Relaxed surfaces of Li4Sn3O8 (R-3m)

Miller indices refer to the conventional cell with roughly a = 6.2 Å, c = 15.0 Å. A slab's termination, or an adsorbate's site, needn't be the most stable one. Unless it was free, the lattice is the bulk crystal's, which may come from another functional.

A (11-20) slab (16 Li, 32 O and 12 Sn atoms), relaxed in r2SCAN with the first 22 atoms held:
60
Lattice="6.0741 0 0 -0.1493 8.6414 0 0 0 26.5766" pbc="T T F"
Li 0 0 11.751
Li 3.037 0 11.751
O 2.841 2.092 11.751
O -0.028 2.167 11.751
Sn -0.075 4.321 11.751
O 3.083 6.549 11.751
O 5.953 6.475 11.751
O 1.644 0.113 13.321
Sn 1.481 2.16 13.288
Li 4.518 2.16 13.288
O 1.318 4.207 13.256
O 4.607 4.434 13.256
Li 1.407 6.481 13.288
Sn 4.444 6.481 13.288
O 4.281 8.528 13.321
Sn 3.037 0 14.825
O 0.121 2.228 14.825
O 2.991 2.154 14.825
Li -0.075 4.321 14.825
Li 2.962 4.321 14.825
O 5.804 6.413 14.825
O 2.934 6.488 14.825
Li 0.103 1.565 6.832
O 1.525 0.166 7.191
O 4.759 0.197 7.198
Sn 3.143 0.09 8.339
Sn -0.038 8.489 8.582
O 0.083 2.02 8.793
O 2.917 6.682 8.792
O 3.11 2.13 8.862
Li 0.027 4.551 8.858
O -0.106 6.502 8.915
Li 3.079 4.13 9.157
O 1.583 0.068 10.078
Li 4.612 2.117 10.087
O 4.498 8.569 10.063
Sn 1.57 2.17 10.152
O 1.342 4.22 10.206
O 4.649 4.431 10.179
Li 1.487 6.471 10.173
Sn 4.351 6.468 10.161
O 1.687 0.111 16.397
Sn 1.388 2.147 16.416
Li 4.599 2.151 16.404
Sn 4.533 6.491 16.424
O 4.304 8.541 16.37
O 1.536 4.249 16.514
O 4.545 4.388 16.498
Li 1.5 6.437 16.49
Li -0.033 8.451 17.419
Li 3.138 0.231 17.718
O 3.005 2.182 17.661
O -0.002 6.451 17.715
O 6.029 2.362 17.785
O 3.045 6.341 17.784
Sn 3.073 4.168 17.995
Sn 0.031 4.41 18.237
O 1.648 4.518 19.378
O 4.487 4.487 19.386
Li 3.065 5.886 19.745

A (11-20) slab (16 Li, 32 O and 12 Sn atoms), relaxed in r2SCAN with the first 30 atoms held:
60
Lattice="6.0741 0 0 -0.1493 8.6414 0 0 0 25.0718" pbc="T T F"
Sn 1.481 2.16 10.246
Li 4.518 2.16 10.246
O 1.318 4.207 10.214
O 4.607 4.434 10.214
Li 1.407 6.481 10.246
Sn 4.444 6.481 10.246
O 1.644 0.113 10.279
O 4.281 8.528 10.279
Sn 3.037 0 11.784
O 0.121 2.228 11.784
O 2.991 2.154 11.784
Li -0.075 4.321 11.784
Li 2.962 4.321 11.784
O 5.804 6.413 11.784
O 2.934 6.488 11.784
O 1.644 0.113 13.288
Sn 1.481 2.16 13.321
Li 4.518 2.16 13.321
Li 1.407 6.481 13.321
Sn 4.444 6.481 13.321
O 4.281 8.528 13.288
O 1.318 4.207 13.353
O 4.607 4.434 13.353
Li 0 0 14.858
Li 3.037 0 14.858
O 2.841 2.092 14.858
O -0.028 2.167 14.858
Sn -0.075 4.321 14.858
O 3.083 6.549 14.858
O 5.953 6.475 14.858
O 1.229 3.936 7.073
O 4.696 4.705 7.073
O 1.475 0.103 7.191
Sn 1.59 2.017 7.194
Sn 4.334 6.624 7.194
O 4.45 8.539 7.191
Li 4.495 1.658 7.66
Li 1.43 6.984 7.66
Sn -0.075 4.321 8.649
O 2.936 2.044 8.725
O -0.022 2.149 8.711
O 5.946 6.493 8.711
O 2.989 6.598 8.725
Li 3.037 0 8.791
Li 0 0 8.909
O 1.371 4.225 16.325
O 4.554 4.416 16.325
O 1.538 0.075 16.363
O 4.387 8.566 16.363
Sn 1.42 2.142 16.477
Sn 4.505 6.5 16.477
Li 4.575 2.169 16.557
Li 1.349 6.472 16.557
Li 2.962 4.321 17.324
Sn 3.037 0 17.672
O 6.03 2.413 17.742
O -0.105 6.229 17.742
Li -0.075 4.321 17.849
O 2.988 1.956 17.857
O 2.937 6.686 17.857

A (0001) slab (24 Li, 48 O and 18 Sn atoms), relaxed in r2SCAN with the first 36 atoms held:
90
Lattice="6.1483 0 0 0 10.6492 0 0 0 29.0668" pbc="T T F"
Li 1.537 0.887 12.069
Li 4.611 0.887 12.069
Li 3.074 3.55 12.069
Li 1.537 6.212 12.069
Li 4.611 6.212 12.069
Li 0 8.874 12.069
O 3.074 1.775 13.312
O 0 7.099 13.312
O 0 1.812 13.469
O 1.505 4.419 13.469
O 4.644 4.419 13.469
O 3.074 7.137 13.469
O 1.569 9.743 13.469
O 4.579 9.743 13.469
Li 0 0 14.533
Sn 3.074 0 14.533
Sn 1.537 2.662 14.533
Sn 4.611 2.662 14.533
Sn 0 5.325 14.533
Li 3.074 5.325 14.533
Sn 1.537 7.987 14.533
Sn 4.611 7.987 14.533
O 1.569 0.906 15.597
O 4.579 0.906 15.597
O 3.074 3.512 15.597
O 1.505 6.231 15.597
O 4.644 6.231 15.597
O 0 8.837 15.597
O 0 3.55 15.754
O 3.074 8.874 15.754
Li 0 1.775 16.998
Li 1.537 4.437 16.998
Li 4.611 4.437 16.998
Li 3.074 7.099 16.998
Li 1.537 9.762 16.998
Li 4.611 9.762 16.998
Li 3.076 0.131 7.605
Li 4.524 2.597 7.566
Li 0.104 7.058 7.769
O 4.717 0.814 8.444
O 0.039 3.449 8.401
O 3.16 8.902 8.445
O 1.574 0.707 8.538
O 3.27 3.578 8.5
O 1.678 6.152 8.482
O 4.738 6.164 8.583
O 0.083 8.825 8.617
Sn 1.652 4.369 9.452
Sn 3.18 7.056 9.513
Sn 0.127 1.715 9.559
Sn 4.697 9.689 9.616
Li 3.169 1.741 9.726
Sn 4.763 4.407 9.657
Sn 1.626 9.65 9.674
Li 0.075 7.04 9.958
O 1.637 2.635 10.597
O 4.76 2.583 10.653
O 0.182 5.218 10.671
O 1.683 7.897 10.704
O 4.644 7.945 10.721
O 3.183 10.586 10.683
O 3.176 5.267 10.765
O 0.075 10.609 10.817
O 0.075 0.04 18.249
O 4.644 2.705 18.346
O 3.176 5.382 18.302
O 3.183 0.063 18.383
O 1.683 2.752 18.363
O 0.182 5.431 18.395
O 4.76 8.066 18.413
O 1.637 8.014 18.469
Li 0.075 3.609 19.109
Li 3.169 8.908 19.341
Sn 1.626 0.999 19.393
Sn 4.763 6.242 19.41
Sn 4.697 0.961 19.451
Sn 0.127 8.934 19.507
Sn 3.18 3.593 19.553
Sn 1.652 6.281 19.615
O 0.083 1.824 20.45
O 4.738 4.485 20.483
O 1.574 9.943 20.529
O 3.16 1.747 20.621
O 1.678 4.497 20.584
O 3.27 7.071 20.567
O 4.717 9.835 20.623
O 0.039 7.201 20.666
Li 0.104 3.591 21.298
Li 4.524 8.052 21.501
Li 3.076 10.518 21.462
